Relaxed structures: Fm-3m YP(100) on I4/mmm TiGa3(001)

8 cells of YP(100) on 9 of TiGa3(001), with [010] along [100]; the film is strained by −0.8% and −0.8% in the plane and +0.4% along its normal. The learned potential PET-MAD placed the film on the substrate, for up to three pairs of terminations. DFT then relaxed up to 6 Å on each side of the interface, with the rest of the substrate held and the rest of the film rigid, and the same atoms of each slab alone.

The interface (81 Ga, 40 P, 27 Ti and 40 Y atoms), relaxed in r2SCAN+rVV10:
188
Lattice="11.2522 0 0 0 11.2522 0 0 0 38.4" pbc="T T F"
Ga 1.875 0.003 6.781
Ga 5.626 0.003 6.781
Ga 9.377 0.003 6.781
Ga 0.002 1.879 6.787
Ga 3.753 1.879 6.787
Ga 7.504 1.879 6.787
Ga 1.875 3.753 6.781
Ga 5.626 3.753 6.781
Ga 9.377 3.753 6.781
Ga 0.002 5.629 6.787
Ga 3.753 5.629 6.787
Ga 7.504 5.629 6.787
Ga 1.875 7.504 6.781
Ga 5.626 7.504 6.781
Ga 9.377 7.504 6.781
Ga 0.002 9.38 6.787
Ga 3.753 9.38 6.787
Ga 7.504 9.38 6.787
Ga 1.88 1.872 8.913
Ga 5.63 1.872 8.913
Ga 9.381 1.872 8.913
Ga 1.88 5.623 8.913
Ga 5.63 5.623 8.913
Ga 9.381 5.623 8.913
Ga 1.88 9.373 8.913
Ga 5.63 9.373 8.913
Ga 9.381 9.373 8.913
Ti 0.001 3.745 9.027
Ti 3.752 3.745 9.027
Ti 7.503 3.745 9.027
Ti 0.001 7.496 9.027
Ti 3.752 7.496 9.027
Ti 7.503 7.496 9.027
Ti 0.001 11.247 9.027
Ti 3.752 11.247 9.027
Ti 7.503 11.247 9.027
Ga 1.876 0.001 11.125
Ga 5.627 0.001 11.125
Ga 9.377 0.001 11.125
Ga 0.003 1.877 11.125
Ga 3.753 1.877 11.125
Ga 7.504 1.877 11.125
Ga 1.876 3.752 11.125
Ga 5.627 3.752 11.125
Ga 9.377 3.752 11.125
Ga 0.003 5.627 11.125
Ga 3.753 5.627 11.125
Ga 7.504 5.627 11.125
Ga 1.876 7.503 11.125
Ga 5.627 7.503 11.125
Ga 9.377 7.503 11.125
Ga 0.003 9.378 11.125
Ga 3.753 9.378 11.125
Ga 7.504 9.378 11.125
Ti 1.875 1.875 13.262
Ti 5.629 1.875 13.262
Ti 9.378 1.875 13.318
Ga 0.005 3.755 13.335
Ga 3.752 3.757 13.309
Ga 7.498 3.755 13.335
Ti 1.883 5.633 13.304
Ti 5.62 5.633 13.303
Ti 9.378 5.624 13.262
Ga 0.007 7.502 13.31
Ga 7.496 7.502 13.309
Ti 1.883 9.37 13.304
Ti 5.62 9.37 13.303
Ti 9.378 9.379 13.262
Ga 0.005 11.248 13.335
Ga 3.752 11.246 13.31
Ga 7.498 11.248 13.335
Ga 3.752 7.502 13.443
Ga 3.752 1.876 15.4
Ga 9.378 7.502 15.4
Ga 9.378 0.031 15.468
Ga 7.533 1.876 15.469
Ga 11.223 1.876 15.469
Ga 9.378 3.721 15.469
Ga 1.876 3.783 15.454
Ga 5.627 3.783 15.453
Ga 0.032 5.626 15.454
Ga 7.471 5.627 15.454
Ga 0.033 9.378 15.454
Ga 7.471 9.378 15.454
Ga 1.876 11.221 15.454
Ga 5.627 11.221 15.454
Ga 3.752 5.626 15.554
Ga 1.875 7.502 15.555
Ga 5.628 7.502 15.555
Ga 3.752 9.378 15.555
Ti 3.751 0.131 17.542
Ga 1.78 1.876 17.456
Ga 5.723 1.876 17.456
Ti 3.752 3.622 17.542
Ga 9.377 5.53 17.457
Ti 7.632 7.502 17.542
Ti 11.123 7.502 17.542
Ga 9.377 9.475 17.455
Ti 0.026 3.777 17.643
Ti 7.477 3.777 17.642
Ti 0.026 11.228 17.642
Ti 7.477 11.228 17.642
Ti 3.751 7.503 17.845
Ga 1.884 5.635 17.977
Ga 5.619 5.635 17.977
Ga 1.883 9.37 17.978
Ga 5.619 9.37 17.977
Ga 9.377 1.877 18.241
P 3.752 1.876 19.652
P 9.378 7.502 19.653
P 0.885 4.636 20.19
P 6.619 4.636 20.19
P 0.885 10.369 20.19
P 6.619 10.369 20.19
Y 0.909 1.876 20.402
Y 6.596 1.876 20.402
Y 3.752 4.701 20.419
Y 9.378 4.659 20.402
Y 0.95 7.502 20.42
P 3.752 7.503 20.362
Y 6.553 7.502 20.419
Y 3.752 10.304 20.419
Y 9.378 10.345 20.401
P 9.379 1.876 20.62
Y 0.931 4.681 23.143
P 3.752 4.677 23.149
Y 6.573 4.682 23.143
P 0.926 7.503 23.149
P 6.578 7.503 23.149
Y 0.931 10.323 23.143
P 3.752 10.328 23.149
Y 6.573 10.323 23.143
P 0.968 1.877 23.173
Y 3.752 1.876 23.228
P 6.537 1.877 23.173
P 9.378 4.718 23.173
Y 3.752 7.503 23.161
Y 9.378 7.503 23.227
P 9.378 10.287 23.173
Y 9.378 1.876 23.253
Y 0.939 1.876 25.997
P 3.752 1.876 25.997
Y 6.565 1.876 25.997
P 9.378 1.876 25.997
P 0.939 4.689 25.997
Y 3.752 4.689 25.997
P 6.565 4.689 25.997
Y 9.378 4.689 25.997
Y 0.939 7.502 25.997
P 3.752 7.502 25.997
Y 6.565 7.502 25.997
P 9.378 7.502 25.997
P 0.939 10.315 25.997
Y 3.752 10.315 25.997
P 6.565 10.315 25.997
Y 9.378 10.315 25.997
P 0.938 1.879 28.82
Y 3.753 1.877 28.845
P 6.564 1.879 28.82
Y 9.379 1.877 28.845
Y 0.94 4.69 28.845
P 3.751 4.692 28.82
Y 6.566 4.69 28.845
P 9.377 4.692 28.82
P 0.938 7.505 28.82
Y 3.753 7.503 28.845
P 6.564 7.505 28.82
Y 9.379 7.503 28.845
Y 0.94 10.316 28.845
P 3.751 10.318 28.82
Y 6.566 10.316 28.845
P 9.377 10.318 28.82
Y 0.941 1.878 31.577
Y 6.567 1.878 31.577
Y 3.754 4.691 31.577
Y 9.38 4.691 31.577
Y 0.941 7.504 31.577
Y 6.567 7.504 31.577
Y 3.754 10.317 31.577
Y 9.38 10.317 31.577
P 3.755 1.879 31.699
P 9.381 1.879 31.699
P 0.942 4.692 31.699
P 6.568 4.692 31.699
P 3.755 7.505 31.699
P 9.381 7.505 31.699
P 0.942 10.318 31.699
P 6.568 10.318 31.699

The strained slab of Fm-3m YP(100) alone (40 P and 40 Y atoms), relaxed in r2SCAN+rVV10:
80
Lattice="11.2522 0 0 0 11.2522 0 0 0 25.6" pbc="T T F"
P 3.754 1.873 7.098
P 9.38 1.873 7.098
P 0.941 4.686 7.098
P 6.567 4.686 7.098
P 3.754 7.499 7.098
P 9.38 7.499 7.098
P 0.941 10.312 7.098
P 6.567 10.312 7.098
Y 0.941 1.872 7.219
Y 6.567 1.872 7.219
Y 3.754 4.685 7.219
Y 9.38 4.685 7.219
Y 0.941 7.498 7.219
Y 6.567 7.498 7.219
Y 3.754 10.311 7.219
Y 9.38 10.311 7.219
P 0.938 1.873 9.977
Y 3.752 1.871 9.952
P 6.564 1.873 9.977
Y 9.379 1.871 9.952
Y 0.939 4.684 9.952
P 3.751 4.686 9.977
Y 6.565 4.684 9.952
P 9.377 4.686 9.977
P 0.938 7.499 9.977
Y 3.752 7.497 9.952
P 6.564 7.499 9.977
Y 9.379 7.497 9.952
Y 0.939 10.31 9.952
P 3.751 10.312 9.977
Y 6.565 10.31 9.952
P 9.377 10.312 9.977
Y 0.94 1.871 12.8
P 3.753 1.871 12.8
Y 6.566 1.871 12.8
P 9.379 1.871 12.8
P 0.94 4.684 12.8
Y 3.753 4.684 12.8
P 6.566 4.684 12.8
Y 9.379 4.684 12.8
Y 0.94 7.497 12.8
P 3.753 7.497 12.8
Y 6.566 7.497 12.8
P 9.379 7.497 12.8
P 0.94 10.31 12.8
Y 3.753 10.31 12.8
P 6.566 10.31 12.8
Y 9.379 10.31 12.8
P 0.939 1.874 15.623
Y 3.754 1.872 15.648
P 6.565 1.874 15.623
Y 9.38 1.872 15.648
Y 0.941 4.685 15.648
P 3.752 4.687 15.623
Y 6.567 4.685 15.648
P 9.379 4.687 15.623
P 0.939 7.5 15.623
Y 3.754 7.498 15.648
P 6.565 7.5 15.623
Y 9.38 7.498 15.648
Y 0.941 10.311 15.648
P 3.752 10.313 15.623
Y 6.567 10.311 15.648
P 9.379 10.313 15.623
Y 0.942 1.872 18.381
Y 6.568 1.872 18.381
Y 3.755 4.686 18.381
Y 9.381 4.686 18.381
Y 0.942 7.499 18.381
Y 6.568 7.499 18.381
Y 3.755 10.312 18.381
Y 9.381 10.312 18.381
P 3.756 1.874 18.502
P 9.382 1.874 18.502
P 0.943 4.686 18.502
P 6.569 4.686 18.502
P 3.756 7.5 18.502
P 9.382 7.5 18.502
P 0.943 10.313 18.502
P 6.569 10.313 18.502

The interface (81 Ga, 40 P, 27 Ti and 40 Y atoms), relaxed in r2SCAN+rVV10:
188
Lattice="11.2522 0 0 0 11.2522 0 0 0 38.4" pbc="T T F"
Ga 0.005 3.735 6.687
Ga 3.756 3.735 6.687
Ga 7.506 3.735 6.687
Ga 0.005 7.486 6.687
Ga 3.756 7.486 6.687
Ga 7.506 7.486 6.687
Ga 0.005 11.237 6.687
Ga 3.756 11.237 6.687
Ga 7.506 11.237 6.687
Ti 1.88 1.864 7.003
Ti 5.63 1.864 7.003
Ti 9.381 1.864 7.003
Ti 1.88 5.615 7.003
Ti 5.63 5.615 7.003
Ti 9.381 5.615 7.003
Ti 1.88 9.365 7.003
Ti 5.63 9.365 7.003
Ti 9.381 9.365 7.003
Ga 0.003 1.872 9.096
Ga 3.754 1.872 9.096
Ga 7.505 1.872 9.096
Ga 1.882 3.747 9.095
Ga 5.632 3.747 9.095
Ga 9.383 3.747 9.095
Ga 0.003 5.623 9.096
Ga 3.754 5.623 9.096
Ga 7.505 5.623 9.096
Ga 1.882 7.498 9.095
Ga 5.632 7.498 9.095
Ga 9.383 7.498 9.095
Ga 0.003 9.374 9.096
Ga 3.754 9.374 9.096
Ga 7.505 9.374 9.096
Ga 1.882 11.248 9.095
Ga 5.632 11.248 9.095
Ga 9.383 11.248 9.095
Ga 1.878 1.871 11.228
Ga 5.629 1.871 11.228
Ga 9.38 1.871 11.228
Ga 1.878 5.622 11.228
Ga 5.629 5.622 11.228
Ga 9.38 5.622 11.228
Ga 1.878 9.373 11.228
Ga 5.629 9.373 11.228
Ga 9.38 9.373 11.228
Ti 0.001 3.747 11.345
Ti 3.752 3.747 11.345
Ti 7.502 3.747 11.345
Ti 0.001 7.498 11.345
Ti 3.752 7.498 11.345
Ti 7.502 7.498 11.345
Ti 0.001 11.248 11.345
Ti 3.752 11.248 11.345
Ti 7.502 11.248 11.345
Ga 0.001 1.862 13.497
Ga 3.747 1.877 13.485
Ga 7.505 1.876 13.484
Ga 1.881 3.741 13.485
Ga 5.624 3.742 13.494
Ga 9.371 3.741 13.484
Ga 3.747 5.62 13.494
Ga 7.509 5.62 13.491
Ga 11.251 5.619 13.48
Ga 1.88 7.5 13.484
Ga 5.625 7.504 13.491
Ga 9.371 7.5 13.484
Ga 0.001 9.381 13.495
Ga 3.747 9.366 13.484
Ga 7.505 9.367 13.484
Ga 1.866 11.248 13.497
Ga 5.624 11.246 13.48
Ga 9.385 11.248 13.495
Ti 5.621 1.919 15.619
Ga 3.749 3.745 15.594
Ga 7.497 3.746 15.58
Ga 11.248 3.763 15.558
Ti 1.922 5.618 15.619
Ti 9.321 5.619 15.625
Ga 3.749 7.493 15.58
Ga 7.496 7.492 15.569
Ga 11.249 7.479 15.559
Ti 5.623 9.318 15.625
Ga 3.767 11.245 15.558
Ga 7.483 11.246 15.56
Ga 11.247 11.244 15.595
Ti 1.841 1.838 15.705
Ti 9.407 1.843 15.7
Ti 1.846 9.404 15.7
Ti 9.401 9.398 15.703
Ti 5.624 5.621 16.065
Ga 0 5.624 17.547
Ga 5.626 11.249 17.547
Ga 3.768 1.834 17.619
Ga 7.486 1.849 17.605
Ga 1.837 3.765 17.62
Ga 9.396 3.759 17.636
Ga 1.851 7.484 17.605
Ga 9.386 7.487 17.63
Ga 3.761 9.394 17.636
Ga 7.49 9.383 17.63
Ga 11.241 1.882 17.936
Ga 11.242 9.348 17.902
Ga 1.885 11.239 17.936
Ga 9.351 11.24 17.902
Ga 5.626 3.578 17.981
Ga 3.581 5.624 17.981
Ga 7.635 5.621 18.002
Ga 5.624 7.632 18.002
P 11.153 8.405 20.317
P 8.406 11.152 20.316
Y 2.735 2.734 20.422
Y 8.331 2.739 20.437
P 11.156 2.679 20.352
P 5.537 2.759 20.38
P 2.76 5.536 20.38
P 8.325 5.536 20.406
Y 11.162 5.529 20.409
Y 2.74 8.33 20.437
P 5.537 8.324 20.406
P 2.68 11.155 20.352
Y 5.53 11.161 20.409
Y 5.546 5.545 20.497
Y 8.326 8.325 20.456
Y 11.167 11.166 20.52
P 2.726 2.725 23.216
Y 5.537 2.731 23.235
P 8.35 2.723 23.221
Y 11.165 2.716 23.225
Y 2.732 5.536 23.234
P 5.538 5.537 23.248
Y 8.347 5.536 23.245
P 11.168 5.538 23.184
P 2.724 8.349 23.221
Y 5.537 8.346 23.245
P 8.352 8.351 23.228
Y 11.165 8.356 23.219
Y 2.717 11.164 23.225
P 5.539 11.166 23.184
Y 8.357 11.164 23.219
P 11.164 11.163 23.269
Y 2.725 2.724 26.057
P 5.538 2.724 26.057
Y 8.351 2.724 26.057
P 11.164 2.724 26.057
P 2.725 5.537 26.057
Y 5.538 5.537 26.057
P 8.351 5.537 26.057
Y 11.164 5.537 26.057
Y 2.725 8.35 26.057
P 5.538 8.35 26.057
Y 8.351 8.35 26.057
P 11.164 8.35 26.057
P 2.725 11.163 26.057
Y 5.538 11.163 26.057
P 8.351 11.163 26.057
Y 11.164 11.163 26.057
P 2.724 2.727 28.879
Y 5.539 2.725 28.904
P 8.35 2.727 28.879
Y 11.165 2.725 28.904
Y 2.726 5.538 28.904
P 5.537 5.54 28.879
Y 8.352 5.538 28.904
P 11.163 5.54 28.879
P 2.724 8.353 28.879
Y 5.539 8.351 28.904
P 8.35 8.353 28.879
Y 11.165 8.351 28.904
Y 2.726 11.164 28.904
P 5.537 11.166 28.879
Y 8.352 11.164 28.904
P 11.163 11.166 28.879
Y 2.727 2.726 31.637
Y 8.353 2.726 31.637
Y 5.54 5.539 31.637
Y 11.166 5.539 31.637
Y 2.727 8.352 31.637
Y 8.353 8.352 31.637
Y 5.54 11.165 31.637
Y 11.166 11.165 31.637
P 5.541 2.727 31.758
P 11.167 2.727 31.758
P 2.728 5.54 31.758
P 8.354 5.54 31.758
P 5.541 8.353 31.758
P 11.167 8.353 31.758
P 2.728 11.166 31.758
P 8.354 11.166 31.758
